Relaxed surfaces of Ca2Ir2I (P-6m2)

Miller indices refer to the conventional cell with roughly a = 4.3 Å, c = 8.5 Å. A slab's termination, or an adsorbate's site, needn't be the most stable one. Unless it was free, the lattice is the bulk crystal's, which may come from another functional.

A (0001) slab (8 Ca, 4 I and 8 Ir atoms, net moment 4.4 μB), relaxed in r2SCAN:
20
Lattice="4.2843 0 0 0 7.4207 0 0 0 31.9759" pbc="T T F"
I 2.142 6.156 7.703
Ca 2.142 3.86 9.91
Ca 0 7.281 9.857
Ir 0 2.473 11.597
Ir 2.142 1.237 11.705
Ir 0 4.937 11.798
Ir 2.142 6.199 11.86
Ca 0 0.052 13.609
Ca 2.142 3.662 13.587
I 0 2.482 15.942
I 2.142 6.192 16.034
Ca 2.142 3.762 18.367
Ca 0 7.372 18.389
Ir 0 2.489 20.116
Ir 2.142 1.227 20.178
Ir 0 4.948 20.271
Ir 2.142 6.183 20.379
Ca 0 0.149 22.066
Ca 2.142 3.57 22.119
I 0 2.446 24.273

A (10-12) slab (8 Ca, 4 I and 8 Ir atoms, net moment 2.6 μB), relaxed in r2SCAN with the first 10 atoms held:
20
Lattice="4.2843 0 0 0 11.2668 0 0 0 24.3264" pbc="T T F"
I 2.142 2.375 10.302
Ir 0 8.009 10.302
Ca 2.142 10.216 10.591
Ca 0 4.986 10.944
Ir 2.142 7.194 11.233
Ir 2.142 5.565 13.094
I 0 11.198 13.094
Ca 0 7.773 13.383
Ca 2.142 2.542 13.736
Ir 0 4.75 14.024
I 0 4.744 7.543
Ir 2.142 10.331 7.693
Ca 0 1.305 7.978
Ca 2.142 7.312 8.184
Ir 0 9.701 8.471
Ir 0 3.1 15.907
Ca 2.142 5.343 16.092
I 2.142 8.81 16.129
Ca 0 0.19 16.309
Ir 2.142 2.363 16.59

A (11-22) slab (12 Ca, 6 I and 12 Ir atoms, net moment 3.5 μB), relaxed in r2SCAN:
30
Lattice="7.4207 0 0 0 9.499 0 0 0 26.2498" pbc="T T F"
Ca 7.333 5.923 7.698
I 6.301 2.921 8.227
Ir 2.488 7.344 8.441
Ir 4.921 7.458 8.496
Ca 0.008 9.216 9.161
Ca 3.773 4.933 9.422
I 2.451 1.877 10.193
Ir 1.201 6.631 10.328
Ir 6.215 6.666 10.354
Ca 3.68 8.343 10.991
Ca 0.007 3.958 11.306
I 6.178 0.887 12.136
Ir 4.926 5.633 12.18
Ir 2.486 5.675 12.193
Ca 3.69 2.992 13.135
Ca 7.4 7.31 13.114
Ir 6.196 4.627 14.057
Ir 1.215 4.669 14.07
I 2.467 9.416 14.114
Ca 3.717 6.345 14.944
Ca 7.391 1.96 15.258
Ir 2.505 3.636 15.896
Ir 4.911 3.671 15.922
I 6.161 8.425 16.057
Ca 0.063 5.369 16.828
Ca 3.718 1.086 17.089
Ir 1.21 2.844 17.754
Ir 6.198 2.958 17.809
I 2.591 7.381 18.023
Ca 3.623 4.379 18.551

A (20-23) slab (14 Ca, 7 I and 14 Ir atoms, net moment 3.9 μB), relaxed in r2SCAN with the first 15 atoms held:
35
Lattice="4.2843 0 0 2.1422 20.283 0 0 0 25.3946" pbc="T T F"
Ir 2.142 17.568 10.629
Ca 4.284 19.795 10.612
I 4.284 11.988 11.405
Ca 2.142 14.663 11.681
Ir 4.284 16.889 11.663
Ir 2.142 6.409 12.18
Ca 4.284 8.635 12.163
I 4.284 0.829 12.956
Ca 2.142 3.503 13.232
Ir 4.284 5.73 13.214
Ir 4.284 15.532 13.731
Ca 2.142 17.759 13.713
I 2.142 9.952 14.507
Ca 4.284 12.627 14.783
Ir 2.142 14.853 14.765
Ca 4.284 1.24 7.568
Ir 4.284 19.394 7.682
I 2.142 13.934 8.326
Ca 4.284 16.528 8.646
Ir 2.142 18.923 8.574
Ir 4.284 8.407 9.28
Ca 2.142 10.645 9.262
I 2.142 3.04 9.387
Ir 2.142 7.864 10.146
Ca 4.284 5.592 10.167
Ir 4.284 4.32 15.259
Ca 2.142 6.622 15.373
Ca 4.284 1.52 16.141
Ir 2.142 3.679 16.054
I 4.284 19.154 16.269
Ca 4.284 15.721 16.738
Ir 2.142 13.48 16.857
Ca 2.142 10.615 17.634
Ir 4.284 12.884 17.647
I 4.284 8.171 17.673
